Relaxed point defects in ZrNi (Pnma)

Each is one defect in a periodic cell, named by the atoms that it adds and removes. Nearby atoms may have rearranged, and its site needn't be the most stable one. Unless it was free, the lattice is the bulk crystal's, which may come from another functional.

One Zr vacancy (Ni32Zr31), relaxed in r2SCAN:
63
Lattice="6.3029 -8.3036 0 0 -16.6072 0 -12.6058 8.3036 -10.1235" pbc="T T T"
Ni -11.827 -7.207 -9.512
Zr -11.482 5.112 -9.455
Ni -9.908 -5.191 -9.435
Zr -11.474 -3.039 -9.424
Ni -9.647 -1.026 -9.4
Zr -11.464 1.004 -9.393
Ni -9.682 3.062 -9.422
Zr -8.358 -7.235 -8.353
Ni -6.49 -1.037 -8.366
Ni -6.417 -13.497 -8.328
Zr -8.261 -11.491 -8.333
Ni -6.628 -9.321 -8.313
Ni -6.562 -5.216 -8.326
Zr -8.292 -3.125 -8.331
Zr -8.225 1.042 -8.317
Zr -4.272 -1.03 -7.006
Ni -5.917 1.027 -6.99
Zr -4.257 -13.472 -6.904
Ni -6.049 -11.415 -6.867
Zr -4.277 -9.339 -6.865
Ni -6.099 -7.268 -6.868
Zr -4.283 -5.213 -6.895
Ni -6.013 -3.101 -6.912
Zr -1.171 -17.656 -5.807
Ni -2.909 -15.575 -5.849
Zr -1.148 -13.483 -5.781
Ni -2.872 -11.404 -5.775
Zr -1.115 -9.316 -5.785
Ni -2.888 -7.274 -5.754
Zr -1.126 -5.225 -5.774
Ni -2.919 -3.124 -5.838
Ni -3.39 -5.182 -4.355
Zr -5.173 -3.094 -4.376
Ni -3.45 -1.05 -4.419
Zr -5.163 1.017 -4.401
Ni -3.405 -13.5 -4.345
Zr -5.149 -11.416 -4.333
Ni -3.385 -9.347 -4.295
Zr -5.15 -7.276 -4.341
Zr -2.011 -15.597 -3.258
Zr -2.017 -3.101 -3.253
Ni -0.227 -17.665 -3.242
Ni -0.29 -13.484 -3.246
Zr -2.032 -11.413 -3.208
Ni -0.302 -9.33 -3.221
Zr -2.063 -7.276 -3.151
Ni -0.271 -5.209 -3.233
Ni 0.344 -15.578 -1.884
Zr 1.956 -13.429 -1.835
Ni 0.159 -11.397 -1.778
Zr 1.991 -9.382 -1.832
Ni 0.319 -7.282 -1.824
Zr 2 -5.198 -1.819
Ni 0.189 -3.134 -1.778
Zr 1.993 -17.669 -1.708
Ni 3.336 -7.287 -0.761
Zr 5.257 -21.952 -0.665
Ni 3.443 -19.745 -0.678
Zr 5.068 -17.583 -0.677
Ni 3.077 -15.548 -0.673
Zr 5.08 -13.566 -0.702
Ni 3.442 -11.407 -0.711
Zr 5.224 -9.229 -0.683

One Ni vacancy (Ni31Zr32), relaxed in r2SCAN:
63
Lattice="6.3029 -8.3036 0 0 -16.6072 0 -12.6058 8.3036 -10.1235" pbc="T T T"
Ni -9.714 -9.346 -9.42
Zr -11.476 -7.266 -9.395
Ni -9.714 -5.185 -9.42
Zr -11.437 -3.086 -9.42
Ni -9.665 -1.028 -9.389
Zr -11.424 1.038 -9.41
Ni -9.665 3.104 -9.389
Zr -11.437 5.162 -9.42
Ni -6.545 -13.481 -8.285
Zr -8.304 -11.393 -8.283
Ni -6.545 -9.33 -8.299
Zr -8.306 -7.266 -8.306
Ni -6.545 -5.201 -8.299
Zr -8.304 -3.138 -8.283
Ni -6.545 -1.05 -8.285
Zr -8.231 1.038 -8.253
Zr -4.294 -13.515 -6.925
Ni -6.03 -11.408 -6.887
Zr -4.291 -9.326 -6.887
Ni -6.068 -7.266 -6.869
Zr -4.291 -5.206 -6.887
Ni -6.03 -3.124 -6.887
Zr -4.294 -1.016 -6.925
Zr -1.169 -17.653 -5.761
Ni -2.89 -15.569 -5.798
Zr -1.169 -13.485 -5.761
Ni -2.939 -11.428 -5.782
Zr -1.179 -9.351 -5.766
Ni -2.899 -7.266 -5.77
Zr -1.179 -5.18 -5.766
Ni -2.939 -3.103 -5.782
Ni -3.447 -13.508 -4.362
Zr -5.179 -11.426 -4.367
Zr -5.179 -3.106 -4.367
Ni -3.447 -1.023 -4.362
Zr -5.148 1.038 -4.352
Ni -3.426 -9.347 -4.347
Zr -5.184 -7.266 -4.343
Ni -3.426 -5.184 -4.347
Ni -0.252 -9.333 -3.268
Zr -2.01 -7.266 -3.252
Ni -0.252 -5.198 -3.268
Ni -0.261 -17.648 -3.231
Zr -2.021 -15.569 -3.224
Ni -0.261 -13.49 -3.231
Zr -2.015 -11.427 -3.234
Zr -2.015 -3.104 -3.234
Zr 1.997 -17.653 -1.824
Ni 0.252 -15.569 -1.781
Zr 1.997 -13.485 -1.824
Ni 0.253 -11.401 -1.813
Zr 2.009 -9.326 -1.817
Ni 0.266 -7.266 -1.843
Zr 2.009 -5.205 -1.817
Ni 0.253 -3.131 -1.813
Zr 5.178 -21.789 -0.683
Ni 3.422 -19.727 -0.707
Zr 5.165 -17.632 -0.708
Ni 3.373 -15.569 -0.717
Zr 5.165 -13.507 -0.708
Ni 3.422 -11.412 -0.707
Zr 5.178 -9.35 -0.683
Ni 3.465 -7.266 -0.669
